Relaxed crystal structures

B2O3 (I-42d), relaxed in PBE:
{"group": "I-42d", "cell": {"a": 10.038, "c": 8.858}, "sites": [["B", "16e", 0.0855, 0.1484, 0.0437], ["O", "16e", 0.1645, 0.0398, 1.0167], ["O", "8d", 0.1422, 0.25, 0.125]]}
